Relaxed structures from a DFT study of the step SiMe3Cl → SiMe3* + Cl* on bare Si(100), with buckled dimers (p(2×2))

They can include metastable forms, forms that only their symmetry keeps from distorting, and reference structures, such as a clean host or a free molecule. Many lattices were held, and may come from another functional. Learned potentials proposed many of the starting structures, and made any amorphous part.

A slab (3 C, 1 Cl, 25 H and 57 Si atoms), relaxed in r2SCAN+rVV10 with the first 32 atoms held:
86
Lattice="10.8715 0 0 0 10.8715 0 0 0 23" pbc="T T F"
H 0.814 0.798 4.757
H 6.227 0.815 4.75
H 1.92 1.904 4.757
H 7.338 1.927 4.75
H 3.515 3.532 4.757
H 8.969 3.509 4.75
H 4.622 4.638 4.757
H 10.08 4.62 4.75
H 6.25 6.233 4.757
H 0.791 6.251 4.75
H 7.356 7.339 4.757
H 1.903 7.362 4.75
H 3.533 8.945 4.75
H 8.951 8.968 4.757
H 4.644 10.056 4.75
H 10.057 10.074 4.757
Si 0 0 5.678
Si 5.436 0 5.678
Si 2.718 2.718 5.678
Si 8.154 2.718 5.678
Si 0 5.436 5.678
Si 5.436 5.436 5.678
Si 2.718 8.154 5.678
Si 8.154 8.154 5.678
Si 4.077 1.359 7.037
Si 9.513 1.359 7.037
Si 1.359 4.077 7.037
Si 6.795 4.077 7.037
Si 4.077 6.795 7.037
Si 9.513 6.795 7.037
Si 1.359 9.513 7.037
Si 6.795 9.513 7.037
Si 8.144 0.011 8.393
Si 5.478 2.679 8.393
Si 10.826 2.764 8.39
Si 2.707 5.446 8.393
Si 8.172 5.419 8.391
Si 0.039 8.111 8.393
Si 5.393 8.197 8.387
Si 2.726 10.864 8.394
Si 6.779 6.811 9.636
Si 1.334 1.384 9.651
Si 4.099 4.063 9.658
Si 9.527 9.491 9.658
Si 6.821 1.347 9.841
Si 1.372 6.769 9.842
Si 4.059 9.531 9.84
Si 9.497 4.093 9.854
Si -0.001 0 10.979
Si 2.718 2.72 10.977
Si 5.467 5.42 10.964
Si 8.17 8.123 10.964
Si 5.435 0.009 11.236
Si 2.709 8.155 11.237
Si 8.154 2.716 11.263
Si 0.003 5.435 11.264
Si 9.67 1.363 12.521
Si 4.079 1.507 12.5
Si 1.356 3.92 12.521
Si 6.67 4.113 12.497
Si 4.188 6.75 12.459
Si 9.477 6.92 12.497
Si 6.84 9.402 12.459
Si 1.212 9.51 12.501
Si 2.026 0.692 13.242
Si 3.431 4.687 13.24
Si 8.904 10.159 13.24
Si 7.675 5.915 13.643
Si 5.971 7.619 13.738
Si 5.028 3.148 13.938
Si 10.441 8.561 13.939
Si 0.454 2.265 13.976
H 3.115 9.195 15.19
H 4.365 10.459 15.184
Cl 8.216 5.375 15.587
C 3.988 9.585 15.725
Si 5.317 8.271 15.901
H 3.757 6.371 16.273
H 7.19 9.865 16.267
H 3.651 9.923 16.711
H 5.383 5.971 16.845
C 4.639 6.769 16.784
H 7.624 8.245 16.831
C 6.812 8.974 16.777
H 4.337 7.032 17.803
H 6.55 9.266 17.8

A slab (3 C, 1 Cl, 25 H and 57 Si atoms), relaxed in rev-vdW-DF2 with the first 32 atoms held:
86
Lattice="10.8715 0 0 0 10.8715 0 0 0 23" pbc="T T F"
H 0.814 0.798 4.757
H 6.227 0.815 4.75
H 1.92 1.904 4.757
H 7.338 1.927 4.75
H 3.515 3.532 4.757
H 8.969 3.509 4.75
H 4.622 4.638 4.757
H 10.08 4.62 4.75
H 6.25 6.233 4.757
H 0.791 6.251 4.75
H 7.356 7.339 4.757
H 1.903 7.362 4.75
H 3.533 8.945 4.75
H 8.951 8.968 4.757
H 4.644 10.056 4.75
H 10.057 10.074 4.757
Si 0 0 5.678
Si 5.436 0 5.678
Si 2.718 2.718 5.678
Si 8.154 2.718 5.678
Si 0 5.436 5.678
Si 5.436 5.436 5.678
Si 2.718 8.154 5.678
Si 8.154 8.154 5.678
Si 4.077 1.359 7.037
Si 9.513 1.359 7.037
Si 1.359 4.077 7.037
Si 6.795 4.077 7.037
Si 4.077 6.795 7.037
Si 9.513 6.795 7.037
Si 1.359 9.513 7.037
Si 6.795 9.513 7.037
Si 8.145 0.01 8.403
Si 5.478 2.678 8.404
Si 10.825 2.765 8.403
Si 2.708 5.445 8.403
Si 8.171 5.419 8.401
Si 0.039 8.111 8.405
Si 5.393 8.198 8.399
Si 2.725 10.865 8.406
Si 1.333 1.384 9.677
Si 4.096 4.061 9.681
Si 6.779 6.811 9.659
Si 9.528 9.493 9.681
Si 6.822 1.346 9.858
Si 9.496 4.093 9.873
Si 1.372 6.767 9.858
Si 4.058 9.532 9.858
Si 10.87 0 11.016
Si 2.717 2.719 11.015
Si 5.467 5.417 10.995
Si 8.173 8.122 10.996
Si 5.433 0.012 11.261
Si 8.154 2.714 11.288
Si 0.004 5.436 11.289
Si 2.707 8.156 11.26
Si 4.089 1.51 12.545
Si 6.664 4.099 12.537
Si 4.183 6.752 12.494
Si 9.491 6.926 12.537
Si 6.837 9.406 12.495
Si 1.209 9.5 12.545
Si 9.673 1.374 12.566
Si 1.344 3.916 12.566
Si 2.024 0.694 13.287
Si 3.432 4.679 13.288
Si 8.91 10.158 13.288
Si 7.681 5.908 13.672
Si 5.971 7.618 13.78
Si 5.044 3.132 14.029
Si 10.458 8.546 14.029
Si 0.44 2.279 14.067
H 3.097 9.199 15.225
H 4.358 10.474 15.22
Cl 8.232 5.358 15.635
C 3.975 9.594 15.767
Si 5.312 8.273 15.948
H 3.741 6.36 16.306
H 7.204 9.871 16.298
C 4.625 6.759 16.832
C 6.819 8.98 16.825
H 3.632 9.937 16.76
H 5.378 5.956 16.894
H 7.634 8.24 16.884
H 4.313 7.021 17.858
H 6.558 9.289 17.853

A slab (3 C, 1 Cl, 25 H and 57 Si atoms), relaxed in PBEsol with the first 32 atoms held:
86
Lattice="10.8715 0 0 0 10.8715 0 0 0 23" pbc="T T F"
H 0.814 0.798 4.757
H 6.227 0.815 4.75
H 1.92 1.904 4.757
H 7.338 1.927 4.75
H 3.515 3.532 4.757
H 8.969 3.509 4.75
H 4.622 4.638 4.757
H 10.08 4.62 4.75
H 6.25 6.233 4.757
H 0.791 6.251 4.75
H 7.356 7.339 4.757
H 1.903 7.362 4.75
H 3.533 8.945 4.75
H 8.951 8.968 4.757
H 4.644 10.056 4.75
H 10.057 10.074 4.757
Si 0 0 5.678
Si 5.436 0 5.678
Si 2.718 2.718 5.678
Si 8.154 2.718 5.678
Si 0 5.436 5.678
Si 5.436 5.436 5.678
Si 2.718 8.154 5.678
Si 8.154 8.154 5.678
Si 4.077 1.359 7.037
Si 9.513 1.359 7.037
Si 1.359 4.077 7.037
Si 6.795 4.077 7.037
Si 4.077 6.795 7.037
Si 9.513 6.795 7.037
Si 1.359 9.513 7.037
Si 6.795 9.513 7.037
Si 8.144 0.011 8.393
Si 5.481 2.677 8.392
Si 10.821 2.769 8.39
Si 2.707 5.446 8.393
Si 8.172 5.419 8.389
Si 0.041 8.109 8.393
Si 5.39 8.201 8.386
Si 2.726 10.864 8.392
Si 1.333 1.385 9.648
Si 6.778 6.813 9.632
Si 4.101 4.063 9.659
Si 9.527 9.49 9.66
Si 6.824 1.347 9.84
Si 1.372 6.766 9.84
Si 4.056 9.534 9.838
Si 9.494 4.096 9.853
Si 0.002 0.001 10.98
Si 2.718 2.717 10.977
Si 5.468 5.423 10.966
Si 8.167 8.122 10.967
Si 5.434 0.011 11.227
Si 2.708 8.156 11.228
Si 8.154 2.719 11.259
Si 0 5.436 11.26
Si 9.681 1.379 12.513
Si 4.093 1.515 12.496
Si 1.341 3.908 12.512
Si 6.663 4.105 12.498
Si 4.188 6.759 12.454
Si 9.485 6.928 12.498
Si 6.831 9.403 12.455
Si 1.205 9.496 12.498
Si 2.02 0.699 13.198
Si 3.44 4.668 13.183
Si 8.921 10.152 13.184
Si 7.671 5.919 13.633
Si 5.968 7.621 13.744
Si 0.456 2.263 13.993
Si 5.029 3.147 13.955
Si 10.441 8.563 13.956
H 3.097 9.194 15.195
H 4.358 10.469 15.189
Cl 8.199 5.391 15.592
C 3.978 9.586 15.736
Si 5.311 8.271 15.915
H 3.762 6.344 16.268
H 7.214 9.851 16.262
H 3.64 9.926 16.732
C 4.638 6.76 16.795
C 6.815 8.967 16.79
H 5.403 5.968 16.864
H 7.62 8.215 16.855
H 4.32 7.025 17.82
H 6.55 9.28 17.816
